Relaxed structures from a DFT study of these cases:
- an O vacancy with added NH near the interface of amorphous Al2O3 on amorphous InGaZnO4
- an O vacancy near the interface of amorphous Al2O3 on amorphous InGaZnO4

They can include metastable forms and reference structures, such as a clean host or a free molecule. Learned potentials proposed many of the starting structures, and made any amorphous part.

A periodic cell (Al52Ga20HIn20NO157Zn20, charge +4), relaxed in r2SCAN:
271
Lattice="11 0 0 0 11 0 0 0 25.6374" pbc="T T T"
Ga 8.322 3.738 0.185
O 7.576 9.471 0.238
O 0.279 9.902 0.244
In 2.593 3.958 0.505
Zn 3.526 0.543 0.696
O 5.703 7.171 0.666
Zn 6.912 0.208 0.754
Ga 5.695 5.276 1.094
O 8.974 5.289 1.117
In 3.578 7.509 1.1
In 9.415 9.087 1.065
O 5.816 3.224 1.187
In 10.969 6.136 1.18
O 1.4 7.715 1.155
O 3.845 5.383 1.36
O 9.117 2.807 1.618
Zn 0.049 2.88 1.624
O 3.341 9.817 1.625
O 0.36 0.957 1.724
O 3.046 2.203 1.665
Zn 1.461 9.645 1.849
O 0.922 4.478 2.213
O 5.81 0.3 2.411
O 8.76 10.637 2.443
O 9.635 7.533 2.546
Ga 5.795 2.14 2.599
O 6.392 5.554 2.889
Zn 8.436 5.824 2.963
Ga 10.346 0.297 3.089
O 4.295 7.697 3.116
Ga 2.837 2.037 3.466
Zn 8.864 2.888 3.523
O 0.378 9.732 3.504
In 4.263 9.893 3.518
O 1.038 6.726 3.749
O 7.163 2.131 3.841
O 4.588 2.715 3.912
Zn 4.956 4.72 3.967
Ga 1.323 4.879 4.003
Ga 10.712 7.988 3.991
In 7.347 10.928 4.128
O 2.91 0.382 4.212
O 9.361 4.57 4.25
Zn 2.857 7.132 4.273
In 6.031 7.33 4.31
O 1.637 3.024 4.402
O 10.105 1.495 4.468
O 6.008 9.389 4.506
O 3.193 5.214 4.603
O 7.928 6.899 5.013
Zn 1.584 10.202 5.035
O 2.933 8.835 5.135
O 8.763 10.066 5.441
Ga 5.698 2.444 5.511
O 6.151 4.268 5.572
Zn 0.143 2.961 5.689
O 10.634 8.141 5.801
O 6.548 0.902 5.93
O 0.841 4.924 5.94
In 8.315 5.003 5.964
O 5.053 6.833 6.152
In 9.754 0.568 6.429
In 2.787 4.091 6.433
O 4.139 2.376 6.623
In 8.636 8.257 6.58
O 0.803 10.773 6.729
Zn 0.274 6.553 6.756
In 3.848 8.289 6.947
O 9.72 2.654 7.029
Zn 2.728 0.945 7.089
O 1.501 2.548 7.213
Zn 5.671 5.387 7.336
O 4.112 10.39 7.319
O 9.386 6.311 7.406
O 1.722 7.699 7.625
In 6.31 10.816 7.641
O 7.429 4.443 7.789
O 7.035 8.827 7.809
Ga 0.794 9.314 7.883
O 8.405 0.429 8.067
O 4.017 4.545 8.105
In 8.076 2.544 8.498
Ga 4.406 2.694 8.569
O 10.099 9.063 8.643
O 6.076 1.868 8.657
In 0.22 3.048 8.805
Zn 8.511 5.532 9.031
O 3.307 1.166 9.115
O 4.159 8.312 9.074
O 5.933 6.124 9.223
Ga 3.843 10.225 9.231
O 1.921 9.775 9.354
O 10.911 1.14 9.606
Zn 2.222 7.646 9.595
O 9.397 3.811 9.656
In 6.299 8.17 9.661
O 5.673 10.375 9.798
In 9.338 10.856 9.847
Zn 1.624 0.538 10.12
O 1.649 3.886 10.059
Ga 4.619 5.271 10.188
O 8.308 7.07 10.235
Ga 9.973 7.913 10.162
O 4.537 3.408 10.38
O 0.478 6.94 10.386
Zn 6.125 1.229 10.549
O 8.084 1.443 10.574
O 3.161 6.391 10.738
Ga 2.899 3.001 11.182
O 9.735 9.396 11.328
In 1.218 5.357 11.597
O 2.253 1.386 11.701
In 9.16 2.848 11.691
O 3.401 9.335 11.806
O 5.416 5.877 11.924
Zn 7.496 6.268 11.95
Ga 4.23 7.494 11.932
O 5.913 8.437 11.945
O 5.23 1.197 12.218
O 10.87 3.773 12.315
H 9.87 0.283 12.4
O 8.117 4.536 12.393
Zn 5.014 10.303 12.391
O 2.855 4.241 12.535
N 10.198 1.149 12.821
Ga 1.081 1.244 13.084
Ga 9.791 8.841 13.114
O 8.296 7.692 13.217
Ga 2.32 9.089 13.314
Zn 4.386 4.923 13.39
O 0.569 8.258 13.397
O 3.301 7.321 13.487
O 0.651 5.605 13.643
Ga 5.921 2.033 13.661
O 7.771 2.19 13.755
Ga 6.702 8.423 13.775
O 1.589 10.717 13.928
O 5.876 3.853 13.972
Al 0.081 4.019 14.132
Al 7.765 4.058 14.066
O 6.26 10.177 14.052
O 1.084 2.561 14.308
O 9.489 9.927 14.558
Al 0.676 6.99 14.652
In 9.288 1.092 14.846
O 9.441 3.793 14.856
O 7.481 5.57 15.043
O 3.164 9.214 15.086
O 5.755 7.601 15.227
O 4.153 5.685 15.329
Al 3.697 7.5 15.319
O 5.328 1.455 15.351
O 10.221 7.235 15.588
O 2.011 6.782 15.733
Al 2.006 10.41 15.684
Al 6.187 10.928 15.656
O 3.09 3.404 15.846
Al 5.848 5.696 15.839
Al 8.659 6.489 16.049
Al 9.848 8.981 16.042
Al 1.435 2.523 16.093
O 0.677 4.277 16.052
Al 2.481 5.056 16.079
O 7.829 0.315 16.229
O 2.266 0.997 16.302
Al 4.619 2.757 16.408
O 8.209 8.249 16.353
O 0.488 9.657 16.361
O 10.567 1.89 16.455
Al 9.83 3.581 16.685
O 5.774 4.095 16.762
O 5.553 9.755 16.799
Al 6.541 8.228 16.944
O 8.957 5.155 17.21
O 8.102 2.808 17.252
O 3.992 7.661 17.296
O 6.676 6.394 17.376
Al 7.3 4.325 17.629
O 2.744 10.145 17.667
Al 7.908 1.151 17.793
O 4.314 1.924 17.914
O 2.515 5.218 17.853
Al 4.218 9.31 17.858
Al 2.655 1.048 18.141
O 1.557 2.578 18.062
Al 0.993 9.579 18.078
Al 2.763 6.879 18.334
O 10.343 3.515 18.51
O 1.385 7.936 18.556
O 10.2 9.089 18.557
O 6.499 0.538 18.669
Al 10.909 1.784 18.662
Al 1.192 4.286 18.669
O 6.779 8.51 18.727
O 0.903 0.202 18.834
O 9.347 0.807 18.753
O 0.144 5.726 18.983
Al 7.223 6.793 19.156
O 7.486 4.749 19.341
Al 9.456 5.023 19.254
Al 10.711 7.443 19.258
O 8.973 6.828 19.362
Al 5.123 1.521 19.462
O 4.578 9.36 19.646
Al 9.492 10.294 19.658
Al 6.407 9.979 19.806
O 3.371 0.887 19.882
O 3.491 6.739 19.944
O 5.969 2.837 20.434
O 1.922 4.22 20.353
O 5.976 6.409 20.37
O 0.465 1.91 20.461
O 8.014 10.183 20.536
Al 0.995 0.189 20.727
Al 6.164 4.647 20.796
Al 4.863 7.777 20.754
O 5.605 0.376 20.918
O 2.107 9.761 20.862
O 9.751 4.669 20.987
Al 2.984 5.467 21.047
O 0.15 7.465 20.995
Al 3.789 10.493 20.962
O 10.48 10.323 21.076
Al 1.328 2.985 21.497
O 6.205 8.804 21.487
O 4.397 4.588 21.675
Al 6.568 1.722 21.773
Al 0.062 5.738 21.841
Al 1.712 8.196 21.797
O 3.631 8.215 22.031
O 1.828 6.297 22.11
Al 7.62 9.593 22.151
O 8.237 2.292 22.265
O 7.186 4.829 22.315
Al 8.841 4.1 22.428
O 1.01 0.453 22.545
O 2.715 2.431 22.508
O 0.495 4.004 22.643
O 3.893 10.92 22.779
Al 4.149 3.359 22.937
Al 10.627 10.214 22.872
O 9.082 9.057 22.989
O 7.095 0.103 23.11
O 5.606 2.357 23.143
O 9.826 6 23.075
Al 2.481 0.835 23.325
O 0.785 8.837 23.283
O 5.046 6.443 23.649
Al 6.601 5.746 23.723
Al 4.166 7.921 23.664
Al 8.465 1.357 23.793
Al 9.292 7.468 23.789
Al 5.37 10.842 23.773
O 9.957 0.452 24.166
O 9.314 3.663 24.188
O 7.598 7.149 24.221
Al 0.094 3.93 24.331
O 5.388 9.13 24.26
O 4.069 3.472 24.699
O 2.842 8.043 24.786
O 2.138 0.521 24.981
Al 1.057 8.386 25.031
Al 5.708 2.634 25.053
O 6.691 4.591 25.107
O 7.516 1.937 25.204
O 1.009 5.129 25.235
Al 6.57 8.21 25.215
O 5.204 0.802 25.271
O 0.546 2.551 25.325
O 10.274 7.651 25.262
Al 0.413 0.731 25.48

A periodic cell (Al52Ga20HIn20NO157Zn20, charge +4, net moment 2 μB), relaxed in r2SCAN:
271
Lattice="11 0 0 0 11 0 0 0 25.6374" pbc="T T T"
O 7.552 9.459 0.247
O 0.275 9.913 0.223
Ga 8.284 3.657 0.313
In 2.564 3.936 0.53
Zn 6.898 0.235 0.598
O 5.658 7.181 0.612
Zn 3.536 0.567 0.685
O 9.019 5.245 0.98
Ga 5.707 5.303 1.025
In 9.42 9.05 0.973
In 10.973 6.117 1.109
In 3.576 7.487 1.092
O 1.409 7.715 1.145
O 5.914 3.201 1.216
O 3.866 5.344 1.42
O 0.427 0.992 1.733
O 3.135 2.196 1.723
O 9.029 2.61 1.698
Zn 10.933 2.922 1.661
O 3.321 9.916 1.711
Zn 1.458 9.646 1.792
O 0.947 4.484 2.178
O 5.866 0.27 2.351
O 9.671 7.49 2.453
O 8.86 10.483 2.481
Ga 5.775 2.098 2.611
O 6.437 5.637 2.783
Zn 8.451 5.764 2.775
Ga 10.393 0.314 3.042
O 4.326 7.756 3.095
Ga 2.847 2.062 3.505
O 0.416 9.736 3.458
Zn 8.819 2.83 3.604
In 4.207 9.936 3.58
Zn 4.939 4.77 3.792
O 1.075 6.717 3.767
O 4.607 2.724 3.943
Ga 10.746 7.97 3.875
In 7.402 10.832 3.925
O 7.093 1.979 3.986
Ga 1.347 4.875 3.985
O 9.357 4.584 4.146
In 6.056 7.384 4.242
O 1.54 3.006 4.322
Zn 2.906 7.121 4.261
O 2.956 0.524 4.535
O 10.035 1.389 4.482
O 3.215 5.183 4.588
O 5.959 9.51 4.613
O 7.973 7.09 4.909
Zn 1.503 10.177 5.031
O 2.909 8.879 5.074
O 6.224 4.466 5.331
Ga 5.844 2.67 5.487
O 10.647 8.267 5.673
Zn 0.323 2.977 5.781
In 8.307 5.189 5.782
O 8.348 10.257 5.764
O 0.943 4.971 5.975
O 5.029 6.914 6.062
In 9.787 0.585 6.467
In 2.906 4.256 6.541
In 8.741 8.257 6.549
Zn 3.078 1.099 6.635
O 6.841 1.585 6.579
O 4.376 2.605 6.749
Zn 0.368 6.669 6.669
O 0.75 10.82 6.682
In 3.883 8.4 6.854
O 9.914 2.661 7.027
O 4.351 10.53 7.083
O 1.724 2.605 7.293
Zn 5.711 5.606 7.325
O 9.494 6.371 7.316
In 6.662 10.653 7.32
O 7.436 4.638 7.583
O 1.779 7.827 7.571
O 7.128 8.678 7.76
Ga 0.878 9.448 7.898
In 7.983 2.659 7.993
O 4.125 4.723 8.204
O 8.527 0.546 8.264
Ga 4.611 2.88 8.74
O 10.197 9.149 8.652
In 0.225 3.062 8.826
Zn 8.475 5.662 8.892
O 4.283 8.458 8.947
Ga 4.077 10.377 8.96
O 3.729 1.242 9.237
O 2.139 9.95 9.211
O 6.071 6.214 9.285
O 6.453 2.627 9.468
O 9.247 3.783 9.471
Zn 2.363 7.858 9.547
O 5.926 10.454 9.492
O 0.132 1.15 9.603
In 6.37 8.259 9.658
In 9.546 10.937 9.939
Zn 1.921 0.679 10.04
Ga 10.046 7.972 10.136
Ga 4.686 5.42 10.191
O 8.416 7.102 10.235
O 1.34 3.999 10.326
O 0.624 7.141 10.373
Zn 5.958 1.058 10.544
O 4.326 3.624 10.506
O 3.246 6.555 10.689
O 8.013 0.999 11.126
In 8.119 3.137 11.065
Ga 2.743 3.211 11.319
O 9.82 9.424 11.332
O 2.319 1.483 11.736
In 1.395 5.714 11.661
Zn 7.477 6.389 11.945
O 5.896 8.586 11.933
O 3.322 9.358 11.897
O 5.45 5.987 11.969
Ga 4.272 7.57 11.964
H 8.048 0.866 12.093
O 10.146 2.531 12.181
O 5.17 1.168 12.27
O 8.112 4.616 12.394
N 10.324 1.366 12.566
Zn 4.863 10.322 12.57
O 2.706 4.405 12.697
Ga 9.773 8.883 13.082
Ga 1.296 1.167 13.166
O 8.256 7.773 13.2
Ga 2.223 8.975 13.349
Zn 4.405 4.949 13.375
O 0.196 5.441 13.437
O 3.237 7.247 13.437
O 0.494 8.111 13.36
Ga 5.862 1.969 13.731
O 7.74 2.056 13.698
Ga 6.664 8.455 13.805
O 5.877 3.786 13.909
Al 7.72 4.014 14.034
O 1.434 10.603 13.966
O 6.195 10.198 14.123
O 0.968 2.529 14.264
Al 10.981 3.97 14.336
O 9.504 9.98 14.525
Al 0.486 6.789 14.565
In 9.173 1.063 14.942
O 9.331 3.658 14.879
O 7.439 5.54 14.999
O 3.065 9.131 15.081
O 5.7 7.582 15.202
O 4.128 5.641 15.338
Al 3.6 7.422 15.302
O 5.271 1.434 15.42
O 1.9 6.624 15.543
O 10.108 7.163 15.564
Al 6.103 10.903 15.748
O 3.03 3.34 15.834
Al 5.822 5.674 15.829
Al 1.934 10.315 15.758
O 0.619 4.242 16.017
Al 9.794 8.935 15.989
Al 1.375 2.471 16.107
Al 2.47 4.999 16.065
Al 8.535 6.458 16.111
O 7.76 0.233 16.29
O 2.197 0.942 16.273
O 8.145 8.269 16.308
O 10.503 1.844 16.419
O 0.4 9.592 16.4
Al 4.547 2.732 16.47
Al 9.692 3.472 16.753
O 5.719 4.073 16.767
O 5.443 9.693 16.814
Al 6.495 8.222 16.947
O 8.864 5.058 17.185
O 8.011 2.711 17.261
O 6.688 6.389 17.322
O 3.868 7.585 17.266
O 2.659 10.088 17.639
Al 7.232 4.238 17.66
O 2.462 5.17 17.827
Al 7.834 1.07 17.863
Al 4.117 9.223 17.872
O 4.226 1.894 17.963
O 1.479 2.547 18.042
Al 0.904 9.52 18.134
Al 2.574 0.995 18.166
Al 2.695 6.809 18.38
O 10.257 3.443 18.517
O 1.333 7.878 18.558
O 10.164 9.048 18.646
O 6.4 0.47 18.665
Al 10.855 1.747 18.74
Al 1.136 4.265 18.685
O 6.725 8.468 18.716
O 0.853 0.178 18.832
O 9.299 0.763 18.778
O 0.076 5.68 18.895
Al 7.179 6.759 19.163
O 7.434 4.687 19.343
Al 9.417 4.993 19.255
O 8.912 6.777 19.314
Al 10.661 7.377 19.303
Al 5.042 1.452 19.518
O 4.504 9.275 19.635
Al 9.439 10.255 19.71
Al 6.33 9.914 19.829
O 3.277 0.8 19.903
O 3.432 6.685 19.971
O 5.916 6.34 20.334
O 1.877 4.199 20.357
O 0.443 1.887 20.476
O 5.942 2.752 20.458
O 7.943 10.161 20.535
Al 0.962 0.161 20.747
Al 6.114 4.577 20.805
Al 4.821 7.708 20.766
O 2.004 9.69 20.829
O 5.514 0.296 20.91
O 9.75 4.661 20.968
O 0.068 7.413 21.027
Al 3.705 10.373 20.988
Al 2.934 5.432 21.101
O 10.412 10.371 21.12
Al 1.3 2.965 21.511
O 6.185 8.729 21.456
O 4.365 4.539 21.666
Al 6.568 1.621 21.826
Al 0.045 5.729 21.849
Al 1.624 8.129 21.781
O 3.595 8.263 22.005
O 8.233 2.308 22.235
O 1.817 6.259 22.181
Al 7.563 9.582 22.163
O 7.162 4.825 22.3
Al 8.834 4.147 22.403
O 2.69 2.432 22.526
O 0.998 0.44 22.553
O 0.452 3.963 22.65
O 3.829 10.891 22.784
Al 10.592 10.219 22.897
O 6.976 0.084 23.025
Al 4.129 3.348 22.956
O 9.041 9.047 23.012
O 5.587 2.36 23.149
O 9.777 5.88 23.127
Al 2.459 0.837 23.329
O 0.76 8.835 23.276
O 5.016 6.447 23.569
Al 4.143 7.922 23.633
Al 6.561 5.743 23.698
Al 5.325 10.836 23.739
Al 8.689 1.685 23.846
Al 9.273 7.42 23.758
O 9.988 0.512 24.199
O 9.3 3.488 24.192
O 7.575 7.134 24.209
O 5.368 9.128 24.236
Al 0.078 3.947 24.337
O 4.056 3.468 24.73
O 2.849 8.074 24.794
O 2.137 0.563 24.996
Al 5.713 2.648 25.035
Al 1.06 8.387 25
O 6.655 4.57 25.082
O 5.182 0.806 25.245
O 7.502 1.93 25.18
O 1.037 5.147 25.192
O 10.292 7.637 25.209
Al 6.548 8.213 25.182
O 0.551 2.6 25.38
Al 0.425 0.765 25.5

A periodic cell (Al52Ga20HIn20NO157Zn20, charge +3, net moment 1 μB), relaxed in r2SCAN:
271
Lattice="11 0 0 0 11 0 0 0 25.6374" pbc="T T T"
O 7.561 9.471 0.241
O 0.281 9.926 0.233
Ga 8.284 3.682 0.305
In 2.569 3.948 0.506
Zn 6.9 0.244 0.597
O 5.675 7.193 0.618
Zn 3.535 0.563 0.676
Ga 5.705 5.311 1.023
O 9.017 5.267 0.995
In 9.424 9.071 0.983
In 10.972 6.137 1.121
In 3.584 7.511 1.079
O 1.409 7.725 1.138
O 5.904 3.212 1.196
O 3.861 5.363 1.391
Zn 10.928 2.932 1.644
O 3.328 9.873 1.646
O 0.422 1.007 1.734
O 3.122 2.212 1.683
O 9.026 2.627 1.681
Zn 1.46 9.647 1.814
O 0.933 4.488 2.177
O 5.849 0.273 2.33
O 9.651 7.519 2.468
O 8.851 10.517 2.485
Ga 5.756 2.103 2.585
O 6.425 5.634 2.789
Zn 8.442 5.788 2.792
Ga 10.391 0.333 3.051
O 4.308 7.755 3.09
Ga 2.829 2.07 3.47
O 0.403 9.753 3.472
In 4.202 9.937 3.538
Zn 8.786 2.846 3.58
O 1.043 6.74 3.738
Zn 4.922 4.775 3.798
O 7.077 1.99 3.945
O 4.589 2.738 3.903
Ga 10.723 7.997 3.9
In 7.383 10.849 3.939
Ga 1.324 4.897 3.971
O 9.326 4.583 4.162
In 6.035 7.39 4.242
Zn 2.869 7.15 4.252
O 2.928 0.474 4.35
O 1.574 3.031 4.356
O 10.046 1.427 4.488
O 3.189 5.22 4.56
O 5.947 9.508 4.583
O 7.948 7.077 4.921
Zn 1.532 10.245 5.027
O 2.891 8.888 5.081
O 6.176 4.445 5.351
Ga 5.783 2.642 5.479
Zn 0.219 2.998 5.724
O 10.61 8.27 5.7
In 8.266 5.173 5.803
O 8.347 10.248 5.752
O 0.873 4.982 5.925
O 5.026 6.925 6.062
In 9.74 0.6 6.469
O 6.854 1.562 6.498
In 2.837 4.225 6.461
In 8.688 8.264 6.568
O 4.265 2.559 6.66
Zn 0.308 6.654 6.677
O 0.746 10.843 6.699
Zn 2.92 1.102 6.94
In 3.868 8.399 6.854
O 9.832 2.672 7.031
O 4.308 10.513 7.115
O 1.598 2.646 7.274
Zn 5.643 5.559 7.306
O 9.437 6.37 7.34
In 6.581 10.705 7.373
O 7.395 4.622 7.597
O 1.748 7.798 7.555
O 7.086 8.735 7.789
Ga 0.839 9.407 7.862
In 7.912 2.648 8.048
O 4.034 4.697 8.133
O 8.479 0.534 8.27
O 10.155 9.128 8.628
Ga 4.483 2.857 8.661
In 0.174 3.078 8.813
Zn 8.381 5.647 8.918
O 3.452 1.236 9.031
O 4.227 8.454 8.957
Ga 4.003 10.369 9.005
O 6.214 2.438 9.189
O 2.049 9.91 9.234
O 6 6.205 9.255
O 9.199 3.764 9.514
Zn 2.318 7.817 9.533
O 5.824 10.483 9.571
O 0.019 1.213 9.713
In 6.307 8.255 9.661
In 9.506 10.886 9.918
Zn 1.794 0.637 10.069
Ga 10.009 7.942 10.118
Ga 4.66 5.38 10.204
O 8.362 7.106 10.221
O 1.297 3.986 10.324
O 0.574 7.086 10.33
O 4.264 3.586 10.45
Zn 6.046 1.159 10.567
O 3.215 6.536 10.688
O 8.093 1.064 11.132
Ga 2.7 3.18 11.312
O 9.826 9.395 11.324
In 8.696 3.108 11.39
O 2.344 1.437 11.717
In 1.37 5.695 11.653
O 5.426 5.961 11.945
Zn 7.44 6.386 11.933
O 5.899 8.556 11.918
O 3.33 9.331 11.903
Ga 4.263 7.554 11.952
H 8.046 0.858 12.085
O 5.189 1.174 12.254
O 10.394 2.745 12.548
O 8.122 4.683 12.458
Zn 4.876 10.323 12.532
O 2.708 4.395 12.671
N 10.394 1.415 12.958
Ga 1.293 1.111 13.148
Ga 9.796 8.839 13.081
O 8.257 7.758 13.185
O 0.52 8.048 13.341
Zn 4.372 4.968 13.399
O 0.198 5.381 13.42
Ga 2.247 8.938 13.376
O 3.278 7.222 13.454
O 7.717 2.136 13.63
Ga 5.852 2.031 13.7
Ga 6.675 8.444 13.8
O 5.852 3.84 13.971
O 1.5 10.559 13.986
Al 7.719 4.035 14.071
O 6.206 10.187 14.093
Al 10.984 3.817 14.198
O 1.148 2.485 14.311
O 9.533 9.934 14.515
Al 0.489 6.713 14.555
In 9.225 1.082 14.872
O 9.341 3.626 14.909
O 7.465 5.541 15.045
O 3.107 9.103 15.108
O 5.734 7.575 15.212
Al 3.617 7.402 15.323
O 5.298 1.445 15.393
O 4.141 5.639 15.373
O 1.908 6.609 15.536
O 10.13 7.143 15.556
Al 6.13 10.911 15.709
Al 5.84 5.661 15.849
Al 1.976 10.303 15.766
O 3.072 3.345 15.872
O 0.623 4.214 15.968
Al 9.837 8.919 15.969
Al 1.426 2.456 16.116
Al 2.453 4.981 16.069
Al 8.567 6.457 16.136
O 7.79 0.268 16.232
O 2.248 0.923 16.303
O 8.19 8.268 16.336
O 0.435 9.576 16.406
O 10.553 1.83 16.467
Al 4.59 2.731 16.471
Al 9.768 3.492 16.731
O 5.754 4.07 16.798
O 5.483 9.704 16.802
Al 6.53 8.225 16.94
O 8.907 5.067 17.213
O 8.061 2.718 17.273
O 6.71 6.395 17.338
O 3.896 7.578 17.279
Al 7.278 4.23 17.668
O 2.691 10.069 17.659
Al 7.874 1.069 17.826
O 2.456 5.174 17.83
Al 4.157 9.22 17.864
O 4.275 1.879 17.958
O 1.53 2.547 18.051
Al 0.933 9.515 18.137
Al 2.613 0.99 18.167
Al 2.714 6.808 18.383
O 10.309 3.458 18.516
O 1.356 7.876 18.578
O 6.449 0.469 18.659
Al 10.882 1.738 18.673
Al 1.148 4.257 18.698
O 6.744 8.476 18.716
O 10.195 9.048 18.662
O 0.882 0.174 18.828
O 9.324 0.753 18.763
O 0.104 5.689 18.931
Al 9.443 4.999 19.25
Al 7.199 6.763 19.16
O 8.932 6.785 19.326
Al 10.681 7.385 19.318
O 7.458 4.689 19.352
Al 5.084 1.451 19.507
O 4.531 9.279 19.635
Al 9.459 10.26 19.705
Al 6.359 9.92 19.822
O 3.313 0.805 19.901
O 3.457 6.683 19.973
O 5.94 6.347 20.337
O 1.896 4.199 20.366
O 0.455 1.892 20.45
O 5.965 2.756 20.457
O 7.967 10.157 20.539
Al 0.97 0.173 20.734
Al 6.138 4.582 20.796
Al 4.842 7.714 20.762
O 2.019 9.703 20.836
O 5.547 0.299 20.905
O 9.761 4.668 20.971
O 0.077 7.428 21.045
Al 3.722 10.378 20.978
Al 2.951 5.434 21.101
O 10.425 10.379 21.12
Al 1.304 2.959 21.503
O 6.202 8.732 21.465
O 4.387 4.545 21.66
Al 6.587 1.624 21.819
Al 0.059 5.734 21.846
Al 1.637 8.139 21.785
O 3.609 8.267 22
O 8.249 2.311 22.236
O 1.832 6.264 22.18
Al 7.581 9.585 22.163
O 7.177 4.829 22.302
Al 8.846 4.148 22.399
O 1.003 0.461 22.544
O 2.703 2.435 22.516
O 0.461 3.96 22.649
O 3.844 10.898 22.775
Al 4.144 3.347 22.938
Al 10.605 10.231 22.893
O 6.994 0.088 23.028
O 9.058 9.055 23.014
O 5.601 2.359 23.14
O 9.799 5.886 23.136
Al 2.469 0.842 23.318
O 0.773 8.853 23.281
O 5.029 6.455 23.573
Al 4.152 7.928 23.628
Al 6.574 5.752 23.693
Al 5.338 10.841 23.733
Al 8.694 1.689 23.85
Al 9.288 7.429 23.759
O 9.996 0.52 24.2
O 9.303 3.498 24.193
O 7.587 7.145 24.202
O 5.373 9.135 24.238
Al 0.08 3.959 24.333
O 4.067 3.48 24.709
O 2.85 8.07 24.779
O 2.138 0.567 24.984
Al 5.715 2.65 25.025
Al 1.065 8.4 25.004
O 6.67 4.587 25.081
O 5.183 0.813 25.235
O 7.504 1.937 25.176
O 1.031 5.158 25.197
O 10.295 7.654 25.215
Al 6.559 8.22 25.18
O 0.555 2.608 25.371
Al 0.432 0.773 25.499
